Relaxed structures from a DFT study of an adlayer of Cp on Ni/Si-terminated NiSi(111)

They can include metastable forms and reference structures, such as a clean host or a free molecule. Learned potentials proposed many of the starting structures, and made any amorphous part.

A slab (C40H40Ni56Si64), relaxed in rev-vdW-DF2 with the first 68 atoms held:
200
Lattice="12.7812 0 0 -2.3901 12.0786 0 0 0 27.5" pbc="T T F"
Si 12.391 1.375 6
Si 5.402 4.395 6
Si 11.195 7.415 6
Si 4.207 10.434 6
Ni 7.761 0.351 6.214
Ni 0.773 3.371 6.214
Ni 6.566 6.391 6.214
Ni -0.422 9.41 6.214
Si 2.795 2.331 6.349
Si 8.588 5.351 6.349
Si 1.6 8.37 6.349
Si 7.393 11.39 6.349
Si 8.068 2.721 6.425
Si 1.08 5.741 6.425
Si 6.873 8.76 6.425
Si -0.115 11.78 6.425
Ni 10.09 1.681 6.56
Ni 3.102 4.701 6.56
Ni 8.895 7.721 6.56
Ni 1.907 10.74 6.56
Si 5.46 0.657 6.774
Si 11.253 3.677 6.774
Si 4.265 6.697 6.774
Si 10.058 9.716 6.774
Ni 4.741 2.824 7.511
Ni 10.534 5.844 7.511
Ni 3.546 8.863 7.511
Ni 9.339 11.883 7.511
Ni 1.213 1.257 7.78
Ni 7.007 4.277 7.78
Ni 0.018 7.296 7.78
Ni 5.811 10.316 7.78
Si 7.483 0.404 8.517
Si 0.494 3.424 8.517
Si 6.288 6.443 8.517
Si -0.701 9.463 8.517
Ni 8.646 2.4 8.731
Ni 1.658 5.42 8.731
Ni 7.451 8.439 8.731
Ni 0.463 11.459 8.731
Si 10.668 1.36 8.866
Si 3.16 1.75 8.942
Si 3.68 4.379 8.866
Si 8.953 4.77 8.942
Si 9.473 7.399 8.866
Si 1.965 7.789 8.942
Si 2.485 10.419 8.866
Si 7.758 10.809 8.942
Ni 5.182 0.71 9.077
Ni 10.975 3.73 9.077
Ni 3.987 6.749 9.077
Ni 9.78 9.769 9.077
Si 6.345 2.706 9.291
Si -0.643 5.725 9.291
Si 5.15 8.745 9.291
Si -1.838 11.765 9.291
Ni -0.167 1.853 10.028
Ni 5.627 4.873 10.028
Ni -1.362 7.892 10.028
Ni 4.432 10.912 10.028
Ni 9.087 0.286 10.296
Ni 2.099 3.305 10.296
Ni 7.892 6.325 10.296
Ni 0.903 9.345 10.296
Si 8.368 2.453 11.033
Si 1.38 5.472 11.033
Si 7.173 8.492 11.033
Si 0.185 11.512 11.033
Ni 3.749 1.428 11.323
Ni 2.564 7.468 11.276
Ni 8.331 10.515 11.301
Si 11.076 0.73 11.356
Si 11.491 3.377 11.432
Si 4.064 3.777 11.414
Ni 9.491 4.485 11.442
Si 4.599 6.411 11.446
Si 9.831 6.835 11.377
Si 2.866 9.814 11.371
Si 5.751 0.349 11.474
Ni 4.892 8.749 11.529
Si 10.338 9.422 11.47
Ni 6.083 2.697 11.575
Ni -0.915 5.723 11.557
Ni -2.072 11.744 11.556
Si 1.463 1.689 11.708
Si 0.261 7.75 11.718
Si 6.03 10.748 11.736
Si 7.158 4.785 11.779
Ni 0.663 3.863 12.606
Ni 7.684 0.829 12.664
Ni 9.871 2.15 12.711
Ni 6.445 7.008 12.725
Ni -0.524 9.929 12.692
Ni 2.924 5.284 12.772
Ni 8.679 8.37 12.791
Ni 1.742 11.287 12.787
Ni 11.567 0.252 13.508
Ni 10.319 6.378 13.507
Ni 3.331 9.333 13.54
Ni 4.607 3.476 13.593
Si 2.201 7.301 13.616
Si 11.857 2.482 13.777
Si 3.527 1.33 13.943
Ni 1.137 1.608 13.869
Si 9.13 4.39 13.915
Ni 6.825 4.755 13.944
Si -0.408 5.465 13.925
Si 4.821 5.833 13.937
Ni -0.096 7.662 13.883
Si 10.642 8.604 13.916
Ni 5.73 10.299 13.886
Si 3.794 11.541 13.866
Si 6.682 2.523 14.002
Si 8.152 10.303 14.112
Si -1.555 11.496 14.078
Si 2.373 3.554 14.215
Si 9.362 0.378 14.295
Si 8.135 6.704 14.335
Si 1.213 9.56 14.334
Si 4.838 8.163 14.659
C 11.363 3.306 15.381
C 5.759 0.322 15.496
C 9.915 3.733 15.624
C -0.632 4.593 15.645
C 10.331 9.351 15.62
C 4.298 0.744 15.723
C 6.534 1.629 15.757
C -1.615 10.627 15.848
H 9.236 2.908 15.854
H 0.399 4.402 15.933
C 8.903 9.824 15.91
H 1.235 11.99 15.955
H 7.569 1.471 16.072
H 7.003 4.515 16.114
H -0.571 10.43 16.106
H 10.526 0.098 16.211
H 11.659 2.584 16.17
H 3.414 3.39 16.247
C 2.316 3.571 16.167
H 9.143 6.164 16.23
H 0.448 7.166 16.217
H 8.207 9.027 16.177
C 9.47 0.444 16.301
C 8.08 6.526 16.314
H 2.452 8.938 16.266
C 1.391 9.245 16.334
H 3.646 11.694 16.305
H 1.58 1.416 16.386
H 10.637 8.599 16.375
H 6.015 10.54 16.361
C 4.96 7.995 16.612
C 11.367 5.203 16.741
H 6.071 8.024 16.724
C 5.718 2.25 16.827
C 1.573 2.431 16.783
C 10.131 4.658 16.786
C 7.262 5.364 16.754
H 4.672 5.741 16.802
C 0.525 8.107 16.763
C 4.48 1.706 16.853
H 2.382 5.714 16.919
C 10.421 11.285 16.947
C 6.237 11.46 16.897
C 9.165 10.788 17.023
C 2.034 4.701 17.084
C 4.469 6.724 17.216
H 4.42 10.095 17.343
C 9.555 1.449 17.407
H 10.233 2.292 17.445
H -1.018 5.927 17.45
C 1.248 10.218 17.448
H 6.1 2.991 17.527
C 4.377 9.031 17.517
H 3.724 1.914 17.608
H 9.41 4.805 17.589
C 8.19 7.34 17.566
H 1.842 11.119 17.569
H -1.933 12.026 17.623
H 8.835 8.201 17.707
H 8.451 11.018 17.815
C 0.993 2.85 17.945
C -0.082 8.419 17.945
C 1.305 4.25 18.146
C 6.959 5.479 18.078
C 5.848 11.814 18.156
C 3.796 6.996 18.368
C 0.384 9.719 18.377
C 8.839 1.008 18.478
H -0.784 7.797 18.5
H 0.396 2.237 18.622
C 7.554 6.689 18.584
C 3.745 8.427 18.557
H 6.37 4.782 18.673
H 5.229 11.23 18.834
H 0.974 4.851 18.994
H 3.347 6.258 19.033
H 0.114 10.198 19.319
H 8.779 1.506 19.445
H 3.223 8.934 19.368
H 7.531 7.016 19.623
